Relaxed structures from a DFT study of interstitial O in amorphous In-Zn oxide (In:Zn = 2:1)

They can include metastable forms and reference structures, such as a clean host or a free molecule. Learned potentials proposed many of the starting structures, and made any amorphous part.

A periodic cell (In48O97Zn24, charge -2), relaxed in HSE06:
169
Lattice="12.9793 0 0 0 12.9793 0 0 0 12.9793" pbc="T T T"
O 1.44 10.053 -0.001
In 7.345 1.581 0.219
O 0.727 4.389 0.227
Zn 10.259 3.199 0.422
In 4.31 7.528 0.416
O 0.405 1.722 0.474
O 4.754 5.511 0.513
O 2.27 6.863 0.485
In 12.527 10.913 0.548
In 10.326 8.578 0.618
Zn 7.653 6.758 0.738
O 10.86 12.408 0.665
O 12.086 7.067 0.802
Zn 7.153 9.888 0.764
O 8.993 10.405 0.848
O 5.267 1.338 0.897
In 2.718 4.778 0.905
O 8.432 3.096 1.026
O 6.291 8.147 0.993
O 3.954 9.536 1.059
Zn 1.897 0.466 1.247
In 5.619 12.282 1.614
O 7.655 0.129 1.739
Zn 0.817 7.059 1.797
O 9.292 7.247 1.934
O 11.519 9.69 1.925
In 0.362 3.173 1.984
In 2.309 10.385 2.027
O 0.769 11.891 1.996
In 10.834 5.785 2.123
O 3.514 12.221 2.125
O 11.25 3.689 2.17
In 9.552 12.052 2.29
O 3.889 3.968 2.509
O 7.177 5.725 2.474
O 2.135 1.914 2.579
O 1.121 5.186 2.632
O 6.397 10.546 2.614
Zn 8.119 3.989 2.677
In 4.222 1.963 2.757
In 5.192 5.485 2.76
In 5.082 8.962 2.822
O 3.964 7.177 2.863
O 1.22 8.684 2.965
O 9.588 1.161 3.479
Zn 12.791 12.727 3.511
O 5.463 0.411 3.584
O 12.722 1.827 3.567
O 11.887 6.843 3.658
In 12.156 8.927 3.656
O 11.141 11.813 3.772
In 7.507 0.931 3.873
O 9.419 5.132 3.949
In 8.269 7.025 3.862
O 3.563 10.062 3.936
In 10.888 2.633 4.035
O 7.179 2.986 4.041
Zn 3.804 12.204 4.016
O 8.395 11.841 4.091
Zn 2.61 8 4.245
O 6.403 8.173 4.276
In 0.369 5.591 4.514
O 9.064 8.891 4.521
In 7.359 10.126 4.489
In 1.442 2.023 4.829
O 5.355 5.026 4.81
O 3.625 2.082 4.858
O 1.049 12.959 4.988
O 11.844 4.196 5.113
In 9.979 12.614 5.299
O 1.638 4.136 5.37
Zn 7.27 4.327 5.4
In 3.704 4.06 5.64
O 12.016 9.323 5.635
O 1.309 7.106 5.655
O 7.574 6.25 5.818
O 3.802 8.093 5.841
In 5.511 6.895 5.902
O 3.529 12.215 5.883
O 8.031 0.67 6.04
O 10.719 1.51 5.985
In 10.267 5.167 5.989
In 3.98 10.157 6.105
O 6.173 10.672 6.127
In 10.049 9.217 6.307
Zn 4.188 1.061 6.425
O 10.114 7.099 6.74
Zn 0.434 8.587 6.727
In 1.403 12.06 6.759
O 8.699 3.999 6.89
O 9.929 11.244 6.886
O 1.837 10.027 6.992
Zn 6.878 12.489 7.046
O 0.778 2.271 7.086
O 4.184 5.574 7.053
Zn 2.67 6.805 7.116
Zn 0.569 4.238 7.238
In 9.105 2.001 7.289
Zn 12.094 1.349 7.368
O 3.566 2.811 7.36
Zn 8.005 7.161 7.508
O 5.398 0.56 7.809
O 11.671 4.941 7.794
O 5.974 7.648 7.813
O 8.431 9.105 7.765
O 12.641 12.534 7.8
In 6.44 9.709 8.128
O 4.379 10.332 8.22
O 1.872 5.158 8.378
O 2.491 12.808 8.419
O 12.872 7.852 8.474
In 10.973 6.911 8.607
In 2.155 1.863 8.688
O 10.813 2.05 8.723
O 7.256 11.564 8.724
O 6.212 3.836 8.75
In 4.086 4.335 8.775
Zn 7.988 4.524 8.836
O 2.853 7.792 8.894
In 9.339 11.03 8.863
O 8.065 1.409 8.972
In 2.412 9.81 9.065
In 4.337 12.231 9.161
O 8.601 6.466 9.259
In 6.072 1.884 9.428
Zn 1.195 6.59 9.447
O 10.42 8.941 9.416
In 11.351 3.885 9.63
In 4.818 7.552 9.735
In 12.707 12.531 9.839
O 3.846 2.389 9.917
O 0.62 10.508 9.853
O 0.714 1.495 10.133
O 10.525 12.352 10.13
O 9.271 3.819 10.178
O 6.391 8.85 10.153
In 9.54 1.433 10.423
O 4.561 5.604 10.358
In 8.438 8.446 10.351
In 12.263 9.037 10.384
O 11.088 6.039 10.465
O 5.465 0.178 10.627
O 3.342 10.97 10.633
O 0.09 4.259 10.658
O 8.476 10.539 10.801
Zn 6.973 11.912 11.025
O 0.532 7.447 11.106
In 9.228 5.589 11.405
O 3.855 8.356 11.524
O 6.179 2.629 11.62
O 8.328 0.286 11.805
In 1.131 2.79 11.763
In 5.621 4.603 11.822
Zn 1.902 11.684 11.775
O 10.822 2.115 11.898
O 12.958 12.278 11.884
In 4.232 1.562 11.958
In 12.459 5.751 12.131
O 11.299 9.838 12.101
Zn 4.476 10.187 12.073
In 9.774 11.498 12.079
O 7.333 5.618 12.167
O 9.067 7.671 12.15
Zn 1.892 8.329 12.174
O 3.096 3.3 12.416
O 2.731 0.284 12.473
Zn 11.927 0.783 12.714
O 6.019 11.178 12.715
O 10.524 5.075 12.977
